Relaxed structures: Pmc21 InGaN2(100) [wurtzite (11-20)] on P42/nmc HfO2(001)

2 cells of InGaN2(100) on 5 of HfO2(001), with [011] along [120]; the film is strained by +3.4% and −3.6% in the plane and +0.6% along its normal. The learned potential PET-MAD placed the film on the substrate, for up to three pairs of terminations. DFT then relaxed up to 6 Å on each side of the interface, with the rest of the substrate held and the rest of the film rigid, and the same atoms of each slab alone.

The interface (28 Ga, 35 Hf, 28 In, 56 N and 70 O atoms), relaxed in r2SCAN+rVV10:
217
Lattice="3.5642 7.1284 0 -7.1284 3.5642 0 0 0 53.76" pbc="T T F"
O -5.373 3.572 6.579
O -1.809 3.572 6.579
O 1.755 3.572 6.579
O -1.809 7.136 6.579
O 1.755 7.136 6.579
Hf -1.805 1.789 7.523
Hf -5.369 5.354 7.523
Hf -1.805 5.354 7.523
Hf 1.76 5.354 7.523
Hf -1.805 8.918 7.523
O -0.022 1.791 8.457
O -3.586 5.355 8.457
O -0.022 5.355 8.457
O -3.586 8.92 8.457
O -0.022 8.92 8.457
O -5.367 3.571 9.188
O -1.803 3.571 9.188
O 1.761 3.571 9.188
O -1.803 7.135 9.188
O 1.761 7.135 9.188
Hf -3.588 3.565 10.161
Hf -0.024 3.565 10.161
Hf -3.588 7.129 10.161
Hf -0.024 7.129 10.161
Hf 3.541 7.129 10.161
O -0.004 1.783 11.16
O -3.569 5.347 11.16
O -0.004 5.347 11.16
O -3.569 8.911 11.16
O -0.004 8.911 11.16
O -5.345 3.564 11.758
O -1.78 3.564 11.758
O -5.345 7.129 11.758
O -1.78 7.129 11.758
O 1.784 7.129 11.758
Hf -1.782 1.782 12.771
Hf -5.346 5.346 12.771
Hf -1.782 5.346 12.771
Hf 1.782 5.346 12.771
Hf -1.782 8.911 12.771
O -3.564 1.782 13.81
O 0 1.782 13.81
O -3.564 5.346 13.81
O 0 5.346 13.81
O -3.564 8.911 13.81
O -5.346 3.564 14.309
O -1.782 3.564 14.309
O 1.782 3.564 14.309
O -1.782 7.128 14.309
O 1.782 7.128 14.309
Hf 0 0 15.347
Hf -3.564 3.564 15.347
Hf 0 3.564 15.347
Hf -3.564 7.128 15.347
Hf 0 7.128 15.347
O -3.564 1.782 16.386
O 0 1.782 16.386
O -3.564 5.346 16.386
O 0 5.346 16.386
O -3.564 8.911 16.386
O -5.346 3.564 16.885
O -1.782 3.564 16.885
O 1.782 3.564 16.885
O -1.782 7.128 16.885
O 1.782 7.128 16.885
Hf -1.782 1.782 17.924
Hf -5.346 5.346 17.924
Hf -1.782 5.346 17.924
Hf 1.782 5.346 17.924
Hf -1.782 8.911 17.924
O -0.005 1.727 18.904
O -0.006 5.151 18.883
O -3.544 8.811 18.937
O -3.563 5.357 18.993
O -0.014 8.853 19.02
O -5.323 3.546 19.383
O -1.839 3.525 19.535
O -5.34 7.041 19.527
O 1.764 7.049 19.463
O -1.709 7.027 19.631
Hf -7.073 3.612 20.447
Hf -0.049 3.6 20.473
Hf -3.57 7.016 20.5
Hf -3.651 3.641 20.551
Hf 0.06 7.328 20.647
O -0.14 1.805 21.359
O 0.203 5.389 21.474
O -3.371 8.849 21.466
O -3.28 5.321 21.642
O -3.324 1.985 21.685
O -5.391 3.742 21.911
O 1.873 7.176 21.985
O -5.124 6.979 22.169
O -1.378 3.638 22.317
O -1.314 7.282 22.467
Hf 2.024 5.346 22.773
Hf -1.463 1.77 23.012
Hf -1.895 9.173 23.174
Hf -1.142 5.354 23.253
Hf -4.739 5.354 23.433
O 0.357 1.576 23.971
O -4.205 3.478 24.046
O -3.719 9.474 23.965
O 0.641 5.638 24.178
O -2.768 5.722 24.23
N -2.37 1.308 25.049
N -0.728 3.783 25.33
N -4.723 6.649 25.299
N -1.865 8.665 25.353
Ga -0.625 1.912 25.621
Ga -3.772 2.509 25.576
Ga 1.051 4.369 25.615
Ga -2.784 7.019 25.597
In 0.408 7.16 26.789
In -3.331 9.628 26.773
In -4.949 5.334 27.018
N 0.148 1.06 27.111
N -3.713 3.608 27.128
In -1.701 4.365 27.089
N 1.672 5.45 27.073
N -1.706 6.46 27.118
N 0.885 8.301 28.61
N -2.335 9.045 28.647
Ga -0.778 1.714 28.725
Ga -4.047 2.554 28.734
N -0.486 3.64 28.702
Ga 1.345 4.399 28.711
N -4.435 6.563 28.687
Ga -2.54 7.126 28.735
N 0.094 1.137 30.369
N -3.699 3.584 30.37
In -1.645 4.342 30.37
In -4.933 5.335 30.371
N 1.647 5.366 30.37
N -1.688 6.484 30.369
In 0.413 7.117 30.371
In -3.427 9.689 30.37
Ga -0.752 1.752 32.051
Ga -4.013 2.591 32.051
N -0.508 3.675 32.051
Ga 1.333 4.373 32.051
N -4.433 6.553 32.052
Ga -2.534 7.098 32.051
N 0.914 8.336 32.052
N -2.29 9.022 32.051
N 0.094 1.137 33.731
N -3.699 3.584 33.732
In -1.645 4.342 33.732
In -4.933 5.335 33.733
N 1.647 5.366 33.732
N -1.688 6.484 33.731
In 0.413 7.117 33.733
In -3.427 9.689 33.732
Ga -0.752 1.752 35.414
Ga -4.013 2.591 35.413
N -0.508 3.675 35.413
Ga 1.333 4.373 35.413
N -4.433 6.553 35.414
Ga -2.534 7.098 35.414
N 0.914 8.336 35.414
N -2.29 9.022 35.413
N 0.094 1.137 37.094
N -3.699 3.584 37.094
In -1.645 4.342 37.094
In -4.933 5.335 37.095
N 1.647 5.366 37.094
N -1.688 6.484 37.094
In 0.413 7.117 37.095
In -3.427 9.689 37.094
Ga -0.752 1.752 38.776
Ga -4.013 2.591 38.775
N -0.508 3.675 38.775
Ga 1.333 4.373 38.775
N -4.433 6.553 38.776
Ga -2.534 7.098 38.776
N 0.914 8.336 38.776
N -2.29 9.022 38.775
N 0.094 1.137 40.456
N -3.699 3.584 40.457
In -1.645 4.342 40.457
In -4.933 5.335 40.458
N 1.647 5.366 40.457
N -1.688 6.484 40.456
In 0.413 7.117 40.458
In -3.427 9.689 40.457
Ga -0.752 1.752 42.138
Ga -4.013 2.591 42.138
N -0.508 3.675 42.138
Ga 1.333 4.373 42.138
N -4.433 6.553 42.139
Ga -2.534 7.098 42.138
N 0.914 8.336 42.139
N -2.29 9.022 42.138
N 0.086 1.146 43.809
N -3.7 3.581 43.808
In -1.643 4.346 43.808
In -4.94 5.334 43.808
N 1.647 5.363 43.808
N -1.697 6.492 43.809
In 0.407 7.116 43.808
In -3.426 9.692 43.808
Ga -0.75 1.752 45.514
Ga -4.002 2.596 45.514
N -0.503 3.675 45.525
Ga 1.344 4.378 45.514
N -4.432 6.552 45.527
Ga -2.532 7.098 45.514
N 0.915 8.334 45.527
N -2.285 9.021 45.525
In -1.806 4.426 47.034
In -5.023 5.165 47.034
In 0.323 6.947 47.034
In -3.588 9.773 47.034
N 0.094 1.157 47.146
N -3.682 3.576 47.147
N 1.664 5.358 47.147
N -1.688 6.503 47.146

The strained slab of Pmc21 InGaN2(100) [wurtzite (11-20)] alone (28 Ga, 28 In and 56 N atoms), relaxed in r2SCAN+rVV10:
112
Lattice="3.5642 7.1284 0 -7.1284 3.5642 0 0 0 35.84" pbc="T T F"
N -0.48 3.685 6.998
N -4.409 6.561 6.998
N 0.938 8.343 6.997
N -2.262 9.031 6.998
Ga -0.951 1.919 7.308
Ga -4.063 2.344 7.308
Ga 1.283 4.126 7.308
Ga -2.734 7.266 7.308
In -1.657 4.378 8.643
In -4.934 5.3 8.643
In 0.412 7.082 8.643
In -3.439 9.724 8.643
N 0.09 1.146 8.748
N -3.694 3.587 8.748
N 1.652 5.369 8.748
N -1.692 6.493 8.748
Ga -0.79 1.758 10.422
Ga -4.033 2.568 10.42
N -0.543 3.683 10.378
Ga 1.313 4.351 10.421
N -4.458 6.526 10.377
Ga -2.572 7.104 10.422
N 0.888 8.308 10.377
N -2.325 9.029 10.378
N 0.071 1.133 12.069
N -3.722 3.579 12.07
In -1.668 4.338 12.07
In -4.956 5.331 12.071
N 1.624 5.362 12.07
N -1.711 6.479 12.069
In 0.391 7.113 12.071
In -3.45 9.684 12.07
Ga -0.775 1.748 13.752
Ga -4.036 2.587 13.751
N -0.531 3.671 13.751
Ga 1.31 4.369 13.751
N -4.456 6.549 13.752
Ga -2.557 7.094 13.752
N 0.891 8.331 13.752
N -2.313 9.017 13.751
N 0.071 1.133 15.432
N -3.722 3.579 15.432
In -1.668 4.338 15.432
In -4.956 5.331 15.433
N 1.624 5.362 15.432
N -1.711 6.479 15.432
In 0.391 7.113 15.433
In -3.45 9.684 15.432
Ga -0.775 1.748 17.114
Ga -4.036 2.587 17.113
N -0.531 3.671 17.113
Ga 1.31 4.369 17.113
N -4.456 6.549 17.114
Ga -2.557 7.094 17.114
N 0.891 8.331 17.114
N -2.313 9.017 17.113
N 0.071 1.133 18.794
N -3.722 3.579 18.795
In -1.668 4.338 18.795
In -4.956 5.331 18.796
N 1.624 5.362 18.795
N -1.711 6.479 18.794
In 0.391 7.113 18.796
In -3.45 9.684 18.795
Ga -0.775 1.748 20.476
Ga -4.036 2.587 20.476
N -0.531 3.671 20.476
Ga 1.31 4.369 20.476
N -4.456 6.549 20.477
Ga -2.557 7.094 20.476
N 0.891 8.331 20.477
N -2.313 9.017 20.476
N 0.071 1.133 22.156
N -3.722 3.579 22.157
In -1.668 4.338 22.157
In -4.956 5.331 22.158
N 1.624 5.362 22.157
N -1.711 6.479 22.156
In 0.391 7.113 22.158
In -3.45 9.684 22.157
Ga -0.775 1.748 23.838
Ga -4.036 2.587 23.838
N -0.531 3.671 23.838
Ga 1.31 4.369 23.838
N -4.456 6.549 23.839
Ga -2.557 7.094 23.838
N 0.891 8.331 23.839
N -2.313 9.017 23.838
N 0.063 1.141 25.509
N -3.723 3.576 25.508
In -1.666 4.341 25.508
In -4.962 5.33 25.508
N 1.624 5.358 25.508
N -1.72 6.487 25.509
In 0.384 7.112 25.508
In -3.449 9.688 25.508
Ga -0.773 1.747 27.215
Ga -4.025 2.591 27.214
N -0.526 3.67 27.226
Ga 1.321 4.374 27.214
N -4.454 6.547 27.227
Ga -2.555 7.093 27.215
N 0.892 8.329 27.227
N -2.308 9.016 27.226
In -1.829 4.422 28.734
In -5.046 5.161 28.734
In 0.3 6.943 28.734
In -3.611 9.768 28.734
N 0.072 1.152 28.846
N -3.705 3.571 28.848
N 1.642 5.354 28.848
N -1.71 6.499 28.846

The interface (28 Ga, 35 Hf, 28 In, 56 N and 70 O atoms), relaxed in r2SCAN+rVV10:
217
Lattice="3.5642 7.1284 0 -7.1284 3.5642 0 0 0 56" pbc="T T F"
O -5.373 3.572 7.346
O -1.809 3.572 7.346
O 1.755 3.572 7.346
O -1.809 7.136 7.346
O 1.755 7.136 7.346
Hf -1.805 1.789 8.29
Hf -5.369 5.354 8.29
Hf -1.805 5.354 8.29
Hf 1.76 5.354 8.29
Hf -1.805 8.918 8.29
O -0.022 1.791 9.223
O -3.586 5.355 9.223
O -0.022 5.355 9.223
O -3.586 8.92 9.223
O -0.022 8.92 9.223
O -5.367 3.571 9.955
O -1.803 3.571 9.955
O 1.761 3.571 9.955
O -1.803 7.135 9.955
O 1.761 7.135 9.955
Hf -3.588 3.565 10.928
Hf -0.024 3.565 10.928
Hf -3.588 7.129 10.928
Hf -0.024 7.129 10.928
Hf 3.541 7.129 10.928
O -0.004 1.783 11.926
O -3.569 5.347 11.926
O -0.004 5.347 11.926
O -3.569 8.911 11.926
O -0.004 8.911 11.926
O -5.345 3.564 12.524
O -1.78 3.564 12.524
O -5.345 7.129 12.524
O -1.78 7.129 12.524
O 1.784 7.129 12.524
Hf -1.782 1.782 13.538
Hf -5.346 5.346 13.538
Hf -1.782 5.346 13.538
Hf 1.782 5.346 13.538
Hf -1.782 8.911 13.538
O -3.564 1.782 14.576
O 0 1.782 14.576
O -3.564 5.346 14.576
O 0 5.346 14.576
O -3.564 8.911 14.576
O -5.346 3.564 15.076
O -1.782 3.564 15.076
O 1.782 3.564 15.076
O -1.782 7.128 15.076
O 1.782 7.128 15.076
Hf 0 0 16.114
Hf -3.564 3.564 16.114
Hf 0 3.564 16.114
Hf -3.564 7.128 16.114
Hf 0 7.128 16.114
O -3.564 1.782 17.152
O 0 1.782 17.152
O -3.564 5.346 17.152
O 0 5.346 17.152
O -3.564 8.911 17.152
O -5.346 3.564 17.652
O -1.782 3.564 17.652
O 1.782 3.564 17.652
O -1.782 7.128 17.652
O 1.782 7.128 17.652
Hf -1.782 1.782 18.69
Hf -5.346 5.346 18.69
Hf -1.782 5.346 18.69
Hf 1.782 5.346 18.69
Hf -1.782 8.911 18.69
O 0.003 5.504 19.633
O 0.019 1.817 19.706
O -3.581 5.342 19.709
O -0.003 8.905 19.673
O -3.563 8.886 19.751
O -1.759 3.581 20.205
O -1.823 7.142 20.341
O 1.822 7.137 20.252
O -5.381 3.537 20.421
O 1.741 3.58 20.37
Hf -3.498 3.546 21.238
Hf 0.038 7.138 21.227
Hf -3.573 7.125 21.327
Hf -0.053 3.337 21.351
Hf -3.61 10.566 21.369
O -0.204 5.277 22.139
O -0.442 1.597 22.219
O -0.051 8.931 22.167
O -3.687 5.315 22.272
O -3.985 8.845 22.381
O -1.888 3.51 22.851
O 1.392 7.052 22.958
O -2.115 7.31 23.142
O 1.312 3.248 23.166
O -5.765 3.508 23.546
Hf -1.935 5.372 23.643
Hf 1.365 5.199 23.732
Hf -2.061 1.724 23.807
Hf -5.315 5.271 24.476
Hf -2.371 8.9 24.505
O -0.306 5.471 24.771
O -0.278 9.023 24.771
O -0.404 1.476 24.927
O -3.349 5.167 24.926
O -4.397 8.325 25.069
N -2.461 9.351 26.639
N -5.268 5.449 26.665
In 0.102 0.64 26.831
In 1.346 3.967 26.849
In -3.859 2.09 26.906
In -1.188 5.885 26.872
N -0.732 3.877 26.982
N 0.386 7.257 26.989
Ga -4.087 5.188 28.299
N -2.674 6.532 28.295
Ga -3.119 8.446 28.347
N -3.311 3.392 28.448
N 2.103 5.123 28.444
N -0.902 1.173 28.573
Ga -1.365 3.097 28.555
Ga 1.299 6.928 28.593
In -3.978 2.206 30.137
In 1.382 3.979 30.131
N -4.99 5.492 30.085
In -1.488 6.031 30.087
N -2.55 9.247 30.096
N -0.768 3.962 30.205
In -6.715 4.222 30.162
N 0.273 7.257 30.216
N -0.844 1.183 31.813
Ga -1.391 3.075 31.813
N -3.316 3.334 31.814
N 2.031 5.116 31.814
Ga -4.019 5.18 31.814
N -2.627 6.529 31.813
Ga 1.327 6.962 31.814
Ga -3.173 8.421 31.813
In -3.99 2.203 33.495
N -0.785 3.921 33.495
In 1.356 3.985 33.495
In -6.757 4.238 33.494
N -5.018 5.488 33.494
In -1.411 6.02 33.494
N 0.328 7.27 33.494
N -2.567 9.268 33.495
N -0.844 1.183 35.175
Ga -1.391 3.075 35.175
N -3.316 3.334 35.176
N 2.031 5.116 35.176
Ga -4.019 5.18 35.176
N -2.627 6.529 35.175
Ga 1.327 6.962 35.176
Ga -3.173 8.421 35.175
In -3.99 2.203 36.858
N -0.785 3.921 36.857
In 1.356 3.985 36.858
In -6.757 4.238 36.857
N -5.018 5.488 36.856
In -1.411 6.02 36.857
N 0.328 7.27 36.856
N -2.567 9.268 36.857
N -0.844 1.183 38.538
Ga -1.391 3.075 38.538
N -3.316 3.334 38.539
N 2.031 5.116 38.539
Ga -4.019 5.18 38.538
N -2.627 6.529 38.538
Ga 1.327 6.962 38.538
Ga -3.173 8.421 38.538
In -3.99 2.203 40.22
N -0.785 3.921 40.219
In 1.356 3.985 40.22
In -6.757 4.238 40.219
N -5.018 5.488 40.218
In -1.411 6.02 40.219
N 0.328 7.27 40.218
N -2.567 9.268 40.219
N -0.844 1.183 41.9
Ga -1.391 3.075 41.9
N -3.316 3.334 41.901
N 2.031 5.116 41.901
Ga -4.019 5.18 41.901
N -2.627 6.529 41.9
Ga 1.327 6.962 41.901
Ga -3.173 8.421 41.9
In -3.99 2.203 43.582
N -0.785 3.921 43.581
In 1.356 3.985 43.582
In -6.757 4.238 43.581
N -5.018 5.488 43.581
In -1.411 6.02 43.581
N 0.328 7.27 43.581
N -2.567 9.268 43.581
Ga -1.407 3.068 45.23
Ga -4.004 5.176 45.228
Ga 1.343 6.958 45.228
Ga -3.189 8.414 45.23
N -0.829 1.182 45.275
N -3.334 3.32 45.277
N 2.013 5.102 45.277
N -2.611 6.528 45.275
N -0.8 3.949 46.908
N -5.017 5.512 46.908
N 0.329 7.294 46.908
N -2.582 9.295 46.908
In -4.032 2.209 47.01
In 1.314 3.991 47.01
In -6.734 4.28 47.01
In -1.388 6.062 47.01
Ga -1.576 2.921 48.347
Ga -3.782 5.154 48.348
Ga 1.565 6.936 48.348
Ga -3.358 8.267 48.347
N -0.87 1.246 48.656
N -3.343 3.389 48.659
N 2.003 5.171 48.659
N -2.653 6.592 48.656

The strained slab of Pmc21 InGaN2(100) [wurtzite (11-20)] alone (28 Ga, 28 In and 56 N atoms), relaxed in r2SCAN+rVV10:
112
Lattice="3.5642 7.1284 0 -7.1284 3.5642 0 0 0 35.84" pbc="T T F"
N -0.783 3.923 7.003
N -5.008 5.485 7.002
N 0.338 7.267 7.002
N -2.565 9.269 7.003
In -4.047 2.035 7.085
In 1.299 3.817 7.085
In -6.61 4.151 7.084
In -1.264 5.933 7.084
N -0.85 1.18 8.611
Ga -1.385 3.081 8.632
N -3.308 3.331 8.611
N 2.038 5.113 8.611
Ga -4.022 5.173 8.632
N -2.632 6.526 8.611
Ga 1.324 6.955 8.632
Ga -3.167 8.427 8.632
In -3.979 2.192 10.326
N -0.78 3.916 10.341
In 1.367 3.975 10.326
In -6.758 4.233 10.324
N -5.008 5.48 10.34
In -1.411 6.015 10.324
N 0.338 7.262 10.34
N -2.562 9.263 10.341
N -0.841 1.175 12.002
Ga -1.387 3.067 12.002
N -3.312 3.326 12.003
N 2.034 5.109 12.003
Ga -4.016 5.172 12.003
N -2.623 6.521 12.002
Ga 1.331 6.955 12.003
Ga -3.17 8.413 12.002
In -3.986 2.195 13.685
N -0.782 3.914 13.684
In 1.36 3.977 13.685
In -6.754 4.23 13.684
N -5.014 5.48 13.683
In -1.407 6.012 13.684
N 0.332 7.262 13.683
N -2.564 9.26 13.684
N -0.841 1.175 15.365
Ga -1.387 3.067 15.365
N -3.312 3.326 15.366
N 2.034 5.109 15.366
Ga -4.016 5.172 15.365
N -2.623 6.521 15.365
Ga 1.331 6.955 15.365
Ga -3.17 8.413 15.365
In -3.986 2.195 17.047
N -0.782 3.914 17.046
In 1.36 3.977 17.047
In -6.754 4.23 17.046
N -5.014 5.48 17.045
In -1.407 6.012 17.046
N 0.332 7.262 17.045
N -2.564 9.26 17.046
N -0.841 1.175 18.727
Ga -1.387 3.067 18.727
N -3.312 3.326 18.728
N 2.034 5.109 18.728
Ga -4.016 5.172 18.728
N -2.623 6.521 18.727
Ga 1.331 6.955 18.728
Ga -3.17 8.413 18.727
In -3.986 2.195 20.409
N -0.782 3.914 20.408
In 1.36 3.977 20.409
In -6.754 4.23 20.408
N -5.014 5.48 20.407
In -1.407 6.012 20.408
N 0.332 7.262 20.407
N -2.564 9.26 20.408
N -0.841 1.175 22.089
Ga -1.387 3.067 22.089
N -3.312 3.326 22.09
N 2.034 5.109 22.09
Ga -4.016 5.172 22.09
N -2.623 6.521 22.089
Ga 1.331 6.955 22.09
Ga -3.17 8.413 22.089
In -3.986 2.195 23.771
N -0.782 3.914 23.771
In 1.36 3.977 23.771
In -6.754 4.23 23.77
N -5.014 5.48 23.77
In -1.407 6.012 23.77
N 0.332 7.262 23.77
N -2.564 9.26 23.771
Ga -1.404 3.06 25.419
Ga -4 5.168 25.417
Ga 1.346 6.95 25.417
Ga -3.186 8.406 25.419
N -0.826 1.174 25.464
N -3.33 3.312 25.466
N 2.016 5.094 25.466
N -2.608 6.52 25.464
N -0.796 3.941 27.097
N -5.014 5.504 27.097
N 0.333 7.286 27.097
N -2.578 9.287 27.097
In -4.028 2.201 27.2
In 1.318 3.983 27.2
In -6.731 4.272 27.199
In -1.384 6.054 27.199
Ga -1.572 2.913 28.536
Ga -3.778 5.146 28.537
Ga 1.568 6.928 28.537
Ga -3.355 8.259 28.536
N -0.867 1.238 28.845
N -3.34 3.381 28.848
N 2.007 5.163 28.848
N -2.649 6.584 28.845
